Relaxed structures from a DFT study of these cases:
- a 2-atom Au cluster on a free monolayer of MoS2, with one top S in 16 missing
- a single Au adatom on a free monolayer of MoS2, with one top S in 16 missing
- a 3-atom Au cluster on a free monolayer of MoS2, with one top S in 16 missing
- a 4-atom Au cluster on a free monolayer of MoS2, with one top S in 16 missing
- a 5-atom Au cluster on a free monolayer of MoS2, with one top S in 16 missing
- a 6-atom Au cluster on a free monolayer of MoS2, with one top S in 16 missing

They can include metastable forms and reference structures, such as a clean host or a free molecule. Learned potentials proposed many of the starting structures, and made any amorphous part.

A slab (Au4Mo16S31), relaxed in r2SCAN+rVV10 with the first atom held:
51
Lattice="12.6927 0 0 -6.3464 10.9922 0 0 0 21.7" pbc="T T F"
S 1.587 0.916 2.052
S 4.745 6.41 2.04
S 7.902 6.411 2.047
S 3.158 9.177 2.045
S 4.749 0.928 2.071
S 7.914 0.923 2.075
S 11.08 0.907 2.051
S -0.02 3.664 2.057
S 3.16 3.673 2.068
S 6.326 3.67 2.075
S 9.497 3.667 2.064
S -1.61 6.42 2.058
S 1.563 6.417 2.063
S -3.201 9.188 2.09
S -0.011 9.174 2.069
S 6.354 9.177 2.104
Mo -0.016 1.819 3.598
Mo 3.16 1.844 3.626
Mo 6.328 1.842 3.634
Mo 9.503 1.837 3.622
Mo -1.606 4.586 3.613
Mo 1.568 4.581 3.617
Mo 4.74 4.595 3.627
Mo 7.912 4.587 3.622
Mo -3.212 7.318 3.607
Mo -0.023 7.338 3.618
Mo 3.164 7.34 3.607
Mo 6.301 7.324 3.586
Mo -4.778 10.134 3.641
Mo -1.58 10.1 3.631
Mo 1.579 10.08 3.629
Mo 4.729 10.054 3.601
S 1.562 0.947 5.17
S 4.743 0.934 5.195
S 7.922 0.924 5.184
S 11.1 0.888 5.16
S -0.022 3.657 5.163
S 3.152 3.676 5.184
S 6.329 3.677 5.184
S 9.505 3.672 5.175
S -1.613 6.414 5.167
S 1.57 6.419 5.163
S 7.886 6.445 5.159
S 4.743 6.455 5.175
S 3.186 9.149 5.176
S -3.173 9.154 5.151
S -0.002 9.164 5.182
Au 6.239 9.123 5.702
Au -4.125 9.549 7.205
Au 2.125 1.197 7.685
Au 6.285 10.292 8.141

A slab (Au4Mo16S31), relaxed in r2SCAN+rVV10 with the first atom held:
51
Lattice="12.6927 0 0 -6.3464 10.9922 0 0 0 21.7" pbc="T T F"
S 1.587 0.916 2.052
S 4.738 0.937 2.042
S 7.912 0.934 2.02
S 11.107 0.927 2.028
S 0.013 3.694 2.033
S 3.175 3.694 2.048
S 6.323 3.687 2.02
S 9.525 3.701 1.991
S -1.583 6.458 2.033
S 7.914 6.458 2.028
S -0.002 9.196 2.047
S 1.605 6.456 2.054
S 4.785 6.458 2.056
S -3.201 9.21 2.052
S 3.197 9.209 2.057
S 6.34 9.19 2.116
Mo 9.501 1.875 3.546
Mo 7.932 4.593 3.546
Mo -0.007 1.86 3.593
Mo 3.166 1.86 3.605
Mo 6.331 1.856 3.581
Mo -1.589 4.612 3.571
Mo 1.591 4.614 3.599
Mo 4.762 4.615 3.6
Mo -3.182 7.358 3.593
Mo 0.004 7.365 3.599
Mo 3.196 7.375 3.614
Mo 6.362 7.354 3.625
Mo -4.776 10.1 3.627
Mo -1.594 10.106 3.605
Mo 1.589 10.111 3.6
Mo 4.761 10.128 3.626
S 7.928 0.962 5.135
S 11.073 1.003 5.127
S -0.007 3.704 5.143
S 6.355 3.687 5.135
S 9.514 3.694 5.116
S -1.585 6.436 5.143
S 7.963 6.39 5.127
S 1.563 0.941 5.159
S 4.757 0.948 5.157
S 3.172 3.699 5.157
S 1.592 6.449 5.154
S 4.775 6.458 5.169
S -3.192 9.177 5.159
S 0.001 9.192 5.157
S 3.191 9.201 5.169
Au 6.315 9.175 5.721
Au 11.627 0.249 7.335
Au 7.586 7.247 7.335
Au 6.519 9.293 8.44

A slab (Au4Mo16S31), relaxed in r2SCAN+rVV10 with the first atom held:
51
Lattice="12.6927 0 0 -6.3464 10.9922 0 0 0 21.7" pbc="T T F"
S 1.587 0.916 2.052
S 7.929 0.935 2.047
S 11.101 0.928 2.036
S 6.347 3.674 2.047
S 4.774 6.421 2.02
S 7.921 6.426 2.041
S 3.17 9.185 2.014
S 4.75 0.927 2.06
S 0.001 3.679 2.074
S 3.157 3.671 2.059
S 9.522 3.679 2.059
S -1.595 6.432 2.074
S 1.58 6.425 2.075
S -3.19 9.186 2.055
S -0.016 9.167 2.056
S 6.349 9.178 2.065
Mo -0.002 1.827 3.612
Mo 3.166 1.839 3.617
Mo 6.343 1.845 3.607
Mo 9.519 1.841 3.608
Mo -1.592 4.594 3.624
Mo 1.589 4.592 3.63
Mo 4.757 4.59 3.593
Mo 7.928 4.594 3.607
Mo -0.006 7.349 3.626
Mo 6.336 7.342 3.578
Mo -3.197 7.354 3.617
Mo 3.195 7.355 3.589
Mo -4.77 10.091 3.608
Mo -1.596 10.091 3.615
Mo 1.58 10.09 3.589
Mo 4.75 10.086 3.57
S 4.776 6.434 5.125
S 3.189 9.188 5.128
S 1.567 0.904 5.169
S 4.758 0.931 5.171
S 7.93 0.924 5.159
S 11.116 0.89 5.153
S -0.006 3.667 5.175
S 3.18 3.675 5.173
S 6.341 3.678 5.161
S 9.511 3.673 5.169
S -1.603 6.432 5.176
S 1.611 6.447 5.197
S 7.902 6.445 5.151
S -3.207 9.181 5.17
S 0 9.185 5.171
Au 6.3 9.176 5.653
Au 2.832 7.144 7.326
Au 5.088 8.19 7.877
Au -5.132 9.015 7.931

A slab (Au4Mo16S31), relaxed in PBEsol with the first atom held:
51
Lattice="12.6927 0 0 -6.3464 10.9922 0 0 0 21.7" pbc="T T F"
S 1.587 0.916 2.052
S 4.735 0.94 2.037
S 7.913 0.938 2.016
S 11.106 0.928 2.027
S 0.012 3.696 2.027
S 3.175 3.697 2.041
S 6.323 3.692 2.016
S 9.525 3.704 1.988
S -1.585 6.463 2.027
S 1.607 6.461 2.047
S 7.911 6.462 2.026
S -0.003 9.201 2.041
S 4.788 6.462 2.054
S -3.205 9.217 2.051
S 3.199 9.216 2.054
S 6.339 9.193 2.112
Mo 9.501 1.88 3.537
Mo 7.933 4.596 3.537
Mo -0.009 1.862 3.581
Mo 3.166 1.865 3.594
Mo 6.33 1.86 3.567
Mo -1.59 4.616 3.557
Mo 1.592 4.619 3.583
Mo 4.761 4.617 3.587
Mo -3.184 7.362 3.58
Mo 0.004 7.369 3.583
Mo 3.196 7.379 3.6
Mo 6.364 7.357 3.619
Mo -4.779 10.102 3.622
Mo -1.595 10.11 3.593
Mo 1.587 10.115 3.587
Mo 4.761 10.133 3.619
S 1.562 0.948 5.141
S 4.759 0.953 5.136
S 7.925 0.966 5.114
S 11.074 1.009 5.115
S -0.007 3.709 5.12
S 3.171 3.704 5.136
S 6.353 3.688 5.114
S 9.515 3.699 5.097
S -1.583 6.44 5.119
S 7.966 6.394 5.114
S 1.591 6.452 5.131
S 4.773 6.458 5.148
S -3.19 9.179 5.141
S 0.001 9.194 5.136
S 3.187 9.204 5.149
Au 6.309 9.175 5.702
Au 11.647 0.237 7.279
Au 7.586 7.276 7.278
Au 6.464 9.265 8.429

A slab (Au4Mo16S31), relaxed in rev-vdW-DF2 with the first atom held:
51
Lattice="12.6927 0 0 -6.3464 10.9922 0 0 0 21.7" pbc="T T F"
S 1.587 0.916 2.052
S 4.737 0.938 2.041
S 7.912 0.935 2.019
S 11.106 0.925 2.025
S 0.012 3.694 2.033
S 3.174 3.695 2.046
S 6.323 3.688 2.019
S 9.525 3.702 1.99
S -1.584 6.459 2.033
S 7.912 6.459 2.025
S -0.002 9.197 2.046
S 1.604 6.457 2.053
S 4.786 6.459 2.056
S -3.203 9.212 2.052
S 3.197 9.211 2.056
S 6.339 9.191 2.108
Mo -0.009 1.856 3.603
Mo 3.167 1.862 3.615
Mo 6.331 1.858 3.592
Mo 9.503 1.875 3.556
Mo -1.59 4.612 3.582
Mo 1.591 4.616 3.609
Mo 4.761 4.615 3.611
Mo 7.932 4.595 3.556
Mo -3.186 7.359 3.603
Mo 0.003 7.366 3.609
Mo 3.196 7.376 3.623
Mo 6.364 7.357 3.637
Mo -4.779 10.099 3.638
Mo -1.594 10.107 3.615
Mo 1.588 10.112 3.611
Mo 4.764 10.128 3.637
S 9.513 3.695 5.138
S 1.563 0.942 5.18
S 4.758 0.949 5.179
S 7.928 0.963 5.156
S 11.074 1 5.151
S -0.008 3.702 5.164
S 3.172 3.7 5.179
S 6.355 3.688 5.156
S -1.587 6.437 5.164
S 1.592 6.45 5.176
S 7.959 6.394 5.151
S 4.775 6.459 5.189
S -3.192 9.178 5.18
S 0.001 9.193 5.179
S 3.191 9.201 5.189
Au 6.316 9.177 5.761
Au 11.628 0.281 7.406
Au 7.616 7.234 7.405
Au 6.488 9.276 8.514

A slab (Au5Mo16S31, net moment 1 μB), relaxed in r2SCAN+rVV10 with the first atom held:
52
Lattice="12.6927 0 0 -6.3464 10.9922 0 0 0 21.7" pbc="T T F"
S 1.587 0.916 2.052
S 4.749 0.905 2.081
S 7.913 0.9 2.085
S 11.09 0.892 2.088
S 6.33 3.649 2.09
S -0.013 3.659 2.076
S 3.164 3.656 2.083
S 9.501 3.651 2.08
S -1.606 6.401 2.085
S 1.572 6.399 2.08
S 4.756 6.394 2.074
S 7.904 6.4 2.1
S -3.176 9.145 2.062
S -0.009 9.146 2.08
S 3.158 9.147 2.065
S 6.341 9.143 2.106
Mo 0.01 1.824 3.624
Mo 3.159 1.821 3.633
Mo 6.329 1.815 3.643
Mo 9.488 1.826 3.637
Mo -1.602 4.566 3.638
Mo 1.573 4.569 3.636
Mo 4.743 4.57 3.645
Mo 7.918 4.55 3.644
Mo -3.187 7.325 3.64
Mo -0.015 7.315 3.637
Mo 3.164 7.314 3.634
Mo 6.291 7.318 3.638
Mo 4.735 10.024 3.622
Mo -4.754 10.093 3.59
Mo -1.598 10.063 3.629
Mo 1.577 10.057 3.639
S 11.108 0.888 5.128
S 1.566 0.886 5.186
S 4.74 0.898 5.19
S 7.915 0.897 5.197
S 6.326 3.645 5.202
S 9.509 3.648 5.2
S -0.01 3.65 5.188
S 3.155 3.65 5.196
S -1.602 6.401 5.193
S 1.572 6.4 5.189
S 4.732 6.413 5.204
S 7.909 6.402 5.172
S -0.015 9.146 5.193
S 3.177 9.129 5.196
S -3.211 9.165 5.177
Au 6.264 9.161 5.714
Au 11.367 0.472 7.343
Au 7.466 7.397 7.32
Au 6.349 9.35 8.513
Au 11.536 0.274 9.878

A slab (Au5Mo16S31, net moment 1 μB), relaxed in PBEsol with the first atom held:
52
Lattice="12.6927 0 0 -6.3464 10.9922 0 0 0 21.7" pbc="T T F"
S 1.587 0.916 2.052
S 4.747 0.909 2.074
S 7.913 0.905 2.08
S 11.088 0.895 2.088
S -0.015 3.661 2.069
S 3.163 3.66 2.075
S 6.33 3.655 2.084
S 9.497 3.654 2.076
S -1.611 6.406 2.077
S 1.569 6.404 2.07
S 4.755 6.4 2.068
S 7.898 6.406 2.1
S 6.336 9.147 2.11
S -3.184 9.154 2.062
S -0.014 9.152 2.072
S 3.153 9.152 2.057
Mo 0.012 1.828 3.613
Mo 3.159 1.827 3.619
Mo 6.327 1.819 3.628
Mo 9.486 1.829 3.629
Mo -1.603 4.571 3.622
Mo 1.571 4.574 3.618
Mo 4.741 4.575 3.63
Mo 7.916 4.554 3.635
Mo -3.187 7.333 3.628
Mo -0.017 7.319 3.619
Mo 3.16 7.318 3.617
Mo 6.285 7.322 3.632
Mo 4.725 10.027 3.612
Mo -4.755 10.097 3.588
Mo -1.6 10.067 3.617
Mo 1.573 10.06 3.624
S 11.11 0.89 5.111
S 1.568 0.894 5.166
S 4.74 0.904 5.168
S 7.91 0.9 5.174
S 6.321 3.647 5.179
S -0.01 3.658 5.163
S 3.152 3.657 5.172
S 9.51 3.653 5.178
S -1.601 6.405 5.169
S 1.569 6.403 5.163
S 4.725 6.418 5.184
S 7.909 6.408 5.151
S -0.017 9.147 5.169
S 3.169 9.128 5.175
S -3.211 9.168 5.16
Au 6.263 9.174 5.689
Au 11.41 0.393 7.295
Au 7.463 7.387 7.26
Au 6.362 9.308 8.502
Au 11.548 0.232 9.837

A slab (Au5Mo16S31, net moment 1 μB), relaxed in rev-vdW-DF2 with the first atom held:
52
Lattice="12.6927 0 0 -6.3464 10.9922 0 0 0 21.7" pbc="T T F"
S 1.587 0.916 2.052
S 4.747 0.909 2.077
S 7.911 0.904 2.081
S 11.088 0.894 2.087
S -0.016 3.662 2.073
S 3.161 3.66 2.079
S 6.328 3.654 2.085
S 9.499 3.656 2.075
S -1.61 6.406 2.081
S 1.567 6.403 2.076
S 4.753 6.398 2.07
S 7.899 6.407 2.096
S -0.013 9.15 2.076
S 6.335 9.147 2.101
S -3.182 9.154 2.062
S 3.155 9.152 2.062
Mo 0.012 1.826 3.632
Mo 3.159 1.827 3.641
Mo 6.327 1.82 3.65
Mo 9.485 1.83 3.645
Mo -1.605 4.571 3.646
Mo 1.57 4.573 3.643
Mo -3.191 7.333 3.648
Mo -0.018 7.319 3.645
Mo 3.16 7.318 3.641
Mo 6.285 7.325 3.648
Mo 4.731 10.023 3.634
Mo -4.76 10.094 3.603
Mo -1.599 10.067 3.638
Mo 1.574 10.061 3.647
Mo 4.741 4.574 3.652
Mo 7.916 4.556 3.651
S 11.105 0.892 5.145
S 1.566 0.889 5.205
S 4.739 0.903 5.21
S 7.912 0.902 5.216
S 6.324 3.649 5.22
S -0.012 3.654 5.206
S 3.152 3.655 5.215
S 9.507 3.653 5.218
S -1.606 6.406 5.212
S 1.569 6.403 5.207
S 4.727 6.418 5.224
S 7.905 6.408 5.188
S -0.018 9.149 5.212
S 3.171 9.13 5.217
S -3.213 9.169 5.197
Au 6.27 9.164 5.744
Au 11.353 0.491 7.386
Au 7.471 7.382 7.376
Au 6.342 9.351 8.577
Au 11.521 0.303 9.945

A slab (Au6Mo16S31), relaxed in r2SCAN+rVV10 with the first atom held:
53
Lattice="12.6927 0 0 -6.3464 10.9922 0 0 0 21.7" pbc="T T F"
S 1.587 0.916 2.052
S 11.075 0.92 2.048
S 7.896 6.43 2.049
S -3.196 9.2 2.049
S 3.164 9.203 2.048
S 6.335 9.179 2.002
S 4.753 0.938 2.093
S 7.915 0.939 2.107
S -0.014 3.68 2.077
S 3.171 3.677 2.082
S 6.334 3.677 2.093
S 9.501 3.678 2.088
S -1.597 6.43 2.07
S 1.576 6.434 2.077
S 4.771 6.431 2.051
S -0.011 9.188 2.088
Mo -0.019 1.817 3.607
Mo 3.154 1.838 3.639
Mo 9.519 1.843 3.646
Mo -1.602 4.6 3.634
Mo 1.58 4.596 3.632
Mo 4.755 4.612 3.637
Mo 7.915 4.61 3.637
Mo -0.015 7.349 3.633
Mo -3.204 7.358 3.603
Mo 3.187 7.37 3.606
Mo 6.335 7.404 3.57
Mo -4.821 10.066 3.569
Mo -1.611 10.094 3.637
Mo 1.587 10.089 3.646
Mo 4.793 10.069 3.568
Mo 6.329 1.854 3.66
S 1.519 0.863 5.17
S 4.728 0.921 5.203
S 7.937 0.926 5.215
S 11.137 0.858 5.171
S -0.012 3.661 5.176
S 3.16 3.685 5.187
S 6.336 3.708 5.202
S 9.51 3.691 5.201
S -1.616 6.441 5.178
S 1.594 6.442 5.175
S 4.781 6.515 5.169
S 7.886 6.508 5.16
S -3.269 9.17 5.16
S -0.017 9.172 5.2
S 3.249 9.18 5.171
Au 7.147 1.408 7.497
Au 2.041 1.519 7.487
Au 4.485 5.742 7.487
Au 4.593 1.297 8.16
Au 5.952 3.654 8.195
Au 3.246 3.641 8.487

A slab (Au6Mo16S31), relaxed in r2SCAN+rVV10 with the first atom held:
53
Lattice="12.6927 0 0 -6.3464 10.9922 0 0 0 21.7" pbc="T T F"
S 1.587 0.916 2.052
S 3.166 9.202 2.048
S 6.329 9.181 2.004
S 4.746 0.941 2.104
S 7.912 0.942 2.104
S 11.072 0.916 2.054
S -0.02 3.673 2.079
S 3.172 3.674 2.094
S 6.33 3.679 2.113
S 9.487 3.675 2.098
S -1.616 6.425 2.069
S 1.576 6.428 2.064
S 4.77 6.421 2.056
S 7.89 6.422 2.06
S -3.199 9.199 2.052
S -0.017 9.193 2.078
Mo -0.017 1.809 3.605
Mo -1.611 4.592 3.634
Mo 1.575 4.594 3.628
Mo -0.019 7.349 3.619
Mo -3.219 7.364 3.609
Mo 3.182 7.365 3.601
Mo 6.327 7.408 3.575
Mo -4.824 10.066 3.568
Mo -1.616 10.095 3.638
Mo 1.583 10.094 3.637
Mo 4.789 10.065 3.57
Mo 3.15 1.838 3.65
Mo 6.329 1.848 3.669
Mo 9.508 1.837 3.651
Mo 4.749 4.608 3.655
Mo 7.909 4.608 3.657
S 1.523 0.86 5.167
S 4.732 0.921 5.216
S 7.926 0.921 5.215
S 11.135 0.859 5.167
S -0.013 3.656 5.175
S 3.148 3.687 5.205
S 6.328 3.693 5.218
S 9.507 3.683 5.209
S -1.626 6.439 5.158
S 1.59 6.443 5.154
S 4.777 6.509 5.168
S 7.875 6.509 5.173
S -3.274 9.178 5.17
S -0.014 9.173 5.176
S 3.239 9.173 5.17
Au 0.193 4.522 7.436
Au 2.481 8.781 7.427
Au -2.388 8.953 7.438
Au -1.279 6.631 8.069
Au 1.399 6.61 8.509
Au 0.046 8.969 8.465

A slab (Au6Mo16S31), relaxed in r2SCAN+rVV10 with the first atom held:
53
Lattice="12.6927 0 0 -6.3464 10.9922 0 0 0 21.7" pbc="T T F"
S 1.587 0.916 2.052
S 11.093 0.944 2.021
S 4.748 0.962 2.043
S 7.906 0.969 2.031
S -0.007 3.674 2.041
S 9.502 3.707 2.036
S -1.601 6.432 2.034
S 1.575 6.423 2.026
S 4.787 6.451 2.045
S -3.191 9.197 2.047
S -0.025 9.184 2.008
S 3.141 9.181 2.016
S 3.173 3.692 2.052
S 6.332 3.712 2.055
S 7.904 6.453 2.051
S 6.335 9.199 2.093
Mo -0.004 1.838 3.593
Mo 3.162 1.86 3.606
Mo 6.329 1.88 3.604
Mo 9.507 1.87 3.576
Mo -1.595 4.601 3.593
Mo 1.575 4.6 3.594
Mo 4.753 4.622 3.614
Mo 7.922 4.619 3.609
Mo 3.17 7.341 3.576
Mo -3.177 7.357 3.602
Mo -0.009 7.356 3.578
Mo 6.357 7.387 3.619
Mo -4.753 10.077 3.617
Mo -1.583 10.109 3.579
Mo 1.543 10.117 3.557
Mo 4.706 10.103 3.57
S 11.096 0.93 5.13
S 7.92 0.951 5.137
S -0.009 3.676 5.146
S -1.582 6.431 5.146
S 1.574 6.434 5.136
S -0.007 9.187 5.133
S 3.123 9.163 5.088
S 1.567 0.918 5.156
S 4.75 0.945 5.156
S 3.157 3.696 5.161
S 6.336 3.705 5.169
S 9.515 3.687 5.151
S 4.759 6.484 5.152
S 7.932 6.468 5.167
S -3.138 9.166 5.165
Au 6.269 9.244 5.688
Au 3.918 9.587 7.191
Au -4.299 9.198 7.328
Au 8.574 0.793 7.426
Au 6.191 9.807 8.523
Au 10.281 0.117 9.315

A slab (Au6Mo16S31, net moment 2 μB), relaxed in r2SCAN+rVV10 with the first atom held:
53
Lattice="12.6927 0 0 -6.3464 10.9922 0 0 0 21.7" pbc="T T F"
S 1.587 0.916 2.052
S 4.756 0.904 2.08
S 7.921 0.901 2.09
S 11.09 0.887 2.095
S 6.335 3.647 2.088
S 9.504 3.645 2.085
S -0.013 3.651 2.08
S 3.166 3.655 2.079
S -1.596 6.395 2.08
S 1.574 6.396 2.077
S 4.753 6.393 2.065
S 7.91 6.398 2.093
S -3.166 9.148 2.053
S -0.003 9.146 2.08
S 6.341 9.147 2.098
S 3.165 9.152 2.068
Mo 0.008 1.815 3.63
Mo 3.165 1.821 3.628
Mo 6.333 1.815 3.645
Mo 9.495 1.822 3.646
Mo 7.92 4.55 3.644
Mo -1.599 4.564 3.639
Mo 1.576 4.566 3.634
Mo 4.747 4.57 3.639
Mo -3.176 7.33 3.629
Mo -0.01 7.313 3.635
Mo 3.165 7.314 3.63
Mo 6.292 7.322 3.624
Mo 4.742 10.02 3.63
Mo -4.743 10.081 3.582
Mo -1.593 10.062 3.629
Mo 1.58 10.057 3.642
S 7.909 6.423 5.147
S 1.575 0.877 5.178
S 4.743 0.898 5.189
S 7.917 0.896 5.202
S 11.113 0.879 5.15
S -0.007 3.647 5.189
S 3.16 3.649 5.192
S 6.328 3.647 5.201
S 9.511 3.651 5.203
S -1.598 6.402 5.189
S 1.576 6.397 5.186
S 4.736 6.417 5.197
S -0.012 9.143 5.192
S 3.176 9.123 5.197
S -3.207 9.159 5.176
Au 6.3 9.122 5.739
Au 11.57 0.187 7.315
Au 7.547 7.158 7.314
Au 6.421 9.191 8.601
Au 11.665 0.171 9.909
Au 7.587 7.256 9.908

A slab (Au6Mo16S31), relaxed in PBEsol with the first atom held:
53
Lattice="12.6927 0 0 -6.3464 10.9922 0 0 0 21.7" pbc="T T F"
S 1.587 0.916 2.052
S 6.327 9.185 2.024
S 4.746 0.942 2.098
S 7.913 0.943 2.098
S 11.07 0.915 2.055
S -0.021 3.675 2.081
S 3.171 3.677 2.087
S 6.331 3.681 2.104
S 9.49 3.679 2.092
S -1.616 6.43 2.077
S 1.573 6.434 2.069
S 4.772 6.424 2.054
S 7.889 6.427 2.059
S -3.2 9.203 2.057
S -0.017 9.192 2.082
S 3.167 9.207 2.052
Mo -0.017 1.809 3.598
Mo 3.15 1.843 3.637
Mo 9.508 1.842 3.639
Mo -1.611 4.595 3.628
Mo 1.577 4.598 3.617
Mo 4.748 4.61 3.639
Mo 7.91 4.61 3.642
Mo -3.221 7.367 3.605
Mo -0.019 7.352 3.622
Mo 3.184 7.368 3.593
Mo 6.327 7.399 3.573
Mo -4.817 10.075 3.57
Mo -1.613 10.098 3.63
Mo 1.582 10.096 3.629
Mo 4.781 10.073 3.573
Mo 6.329 1.852 3.653
S 1.594 6.444 5.145
S 4.773 6.502 5.15
S 1.528 0.871 5.151
S 4.734 0.929 5.193
S 7.924 0.928 5.192
S 11.13 0.871 5.152
S -0.01 3.66 5.157
S 3.15 3.689 5.182
S 6.328 3.695 5.193
S 9.503 3.684 5.188
S -1.629 6.44 5.154
S 7.877 6.501 5.155
S -3.264 9.183 5.158
S -0.013 9.18 5.17
S 3.226 9.174 5.16
Au 0.215 4.532 7.364
Au 2.46 8.749 7.366
Au -2.362 8.954 7.365
Au -1.266 6.631 7.984
Au 0.044 8.944 8.434
Au 1.383 6.605 8.488

A slab (Au6Mo16S31), relaxed in rev-vdW-DF2 with the first atom held:
53
Lattice="12.6927 0 0 -6.3464 10.9922 0 0 0 21.7" pbc="T T F"
S 1.587 0.916 2.052
S 3.165 9.202 2.049
S 6.329 9.182 2.003
S 4.745 0.941 2.103
S 7.913 0.941 2.103
S 11.069 0.917 2.053
S -0.02 3.674 2.078
S 3.173 3.675 2.094
S 6.33 3.681 2.113
S 9.486 3.675 2.098
S -1.614 6.427 2.071
S 1.574 6.43 2.066
S 4.769 6.418 2.057
S 7.89 6.42 2.061
S -3.199 9.199 2.053
S -0.017 9.191 2.08
Mo -0.017 1.809 3.615
Mo -1.611 4.593 3.645
Mo 1.575 4.595 3.638
Mo -0.019 7.349 3.636
Mo -3.219 7.364 3.621
Mo 3.182 7.365 3.614
Mo 6.327 7.406 3.585
Mo -4.824 10.068 3.58
Mo -1.615 10.094 3.65
Mo 1.582 10.093 3.65
Mo 4.789 10.067 3.581
Mo 3.149 1.839 3.66
Mo 6.329 1.849 3.677
Mo 9.508 1.839 3.663
Mo 4.747 4.608 3.669
Mo 7.909 4.609 3.671
S 1.522 0.862 5.189
S 4.733 0.923 5.236
S 7.924 0.922 5.236
S 11.136 0.86 5.189
S -0.013 3.656 5.195
S 3.146 3.686 5.227
S 6.328 3.69 5.241
S 9.509 3.683 5.232
S -1.626 6.438 5.184
S 1.59 6.442 5.18
S 4.777 6.51 5.191
S 7.874 6.51 5.195
S -3.272 9.179 5.191
S -0.015 9.174 5.203
S 3.236 9.174 5.191
Au 0.191 4.49 7.495
Au 2.502 8.781 7.484
Au -2.412 8.958 7.497
Au -1.296 6.616 8.144
Au 0.045 8.976 8.54
Au 1.409 6.594 8.59

A slab (Au6Mo16S31), relaxed in PBEsol with the first atom held:
53
Lattice="12.6927 0 0 -6.3464 10.9922 0 0 0 21.7" pbc="T T F"
S 1.587 0.916 2.052
S 11.087 0.945 2.021
S 4.745 0.967 2.043
S 7.903 0.975 2.031
S -0.011 3.679 2.036
S 3.171 3.696 2.049
S 9.498 3.71 2.033
S -1.605 6.438 2.029
S 1.571 6.427 2.021
S 4.787 6.454 2.043
S 7.9 6.457 2.049
S -3.196 9.204 2.047
S -0.029 9.19 2.006
S 3.139 9.188 2.018
S 6.328 3.717 2.054
S 6.334 9.203 2.095
Mo -0.008 1.842 3.58
Mo 3.159 1.865 3.598
Mo 6.327 1.884 3.597
Mo 9.504 1.875 3.569
Mo -1.598 4.606 3.58
Mo 1.571 4.605 3.582
Mo 4.748 4.627 3.604
Mo 7.92 4.624 3.599
Mo 3.166 7.346 3.564
Mo -3.181 7.364 3.59
Mo -0.012 7.36 3.566
Mo 6.354 7.387 3.611
Mo -4.755 10.083 3.613
Mo -1.587 10.113 3.571
Mo 1.539 10.124 3.55
Mo 4.704 10.109 3.566
S 1.563 0.926 5.14
S 11.093 0.936 5.115
S 4.748 0.95 5.138
S 7.92 0.956 5.129
S -0.013 3.681 5.125
S 3.152 3.702 5.142
S 9.513 3.693 5.132
S -1.585 6.436 5.124
S 1.569 6.437 5.115
S 4.753 6.487 5.133
S 7.931 6.472 5.149
S -0.012 9.19 5.113
S 3.117 9.167 5.07
S 6.333 3.71 5.151
S -3.142 9.17 5.151
Au 6.267 9.246 5.665
Au 3.94 9.624 7.14
Au -4.307 9.196 7.285
Au 8.603 0.807 7.397
Au 6.193 9.794 8.495
Au 10.302 0.108 9.281

A slab (Au6Mo16S31), relaxed in rev-vdW-DF2 with the first atom held:
53
Lattice="12.6927 0 0 -6.3464 10.9922 0 0 0 21.7" pbc="T T F"
S 1.587 0.916 2.052
S 11.093 0.942 2.023
S 4.747 0.964 2.038
S 7.908 0.971 2.025
S -0.007 3.675 2.04
S 3.173 3.694 2.049
S 9.504 3.707 2.033
S -1.601 6.435 2.031
S 1.578 6.427 2.026
S 4.788 6.453 2.044
S 7.904 6.454 2.048
S -3.195 9.199 2.043
S -0.024 9.186 2.004
S 3.147 9.185 2.018
S 6.331 3.715 2.051
S 6.337 9.198 2.092
Mo -0.004 1.838 3.605
Mo 3.163 1.861 3.615
Mo 6.33 1.881 3.61
Mo 9.506 1.87 3.587
Mo -1.595 4.603 3.601
Mo 1.575 4.603 3.604
Mo 4.752 4.623 3.622
Mo 7.923 4.619 3.616
Mo 3.172 7.344 3.588
Mo -3.179 7.36 3.609
Mo -0.008 7.358 3.586
Mo 6.359 7.386 3.63
Mo -4.756 10.079 3.63
Mo -1.584 10.111 3.585
Mo 1.544 10.122 3.566
Mo 4.714 10.105 3.589
S 3.122 9.169 5.109
S 1.569 0.922 5.179
S 4.752 0.946 5.175
S 11.095 0.933 5.157
S 7.919 0.954 5.159
S -0.01 3.679 5.168
S 3.158 3.698 5.182
S 6.336 3.705 5.187
S 9.515 3.688 5.17
S -1.582 6.434 5.165
S 1.573 6.436 5.158
S 4.76 6.482 5.174
S 7.934 6.465 5.187
S -3.139 9.171 5.182
S -0.009 9.191 5.15
Au 6.281 9.242 5.724
Au 3.904 9.589 7.242
Au -4.28 9.172 7.403
Au 8.539 0.823 7.497
Au 6.185 9.774 8.607
Au 10.26 0.112 9.4
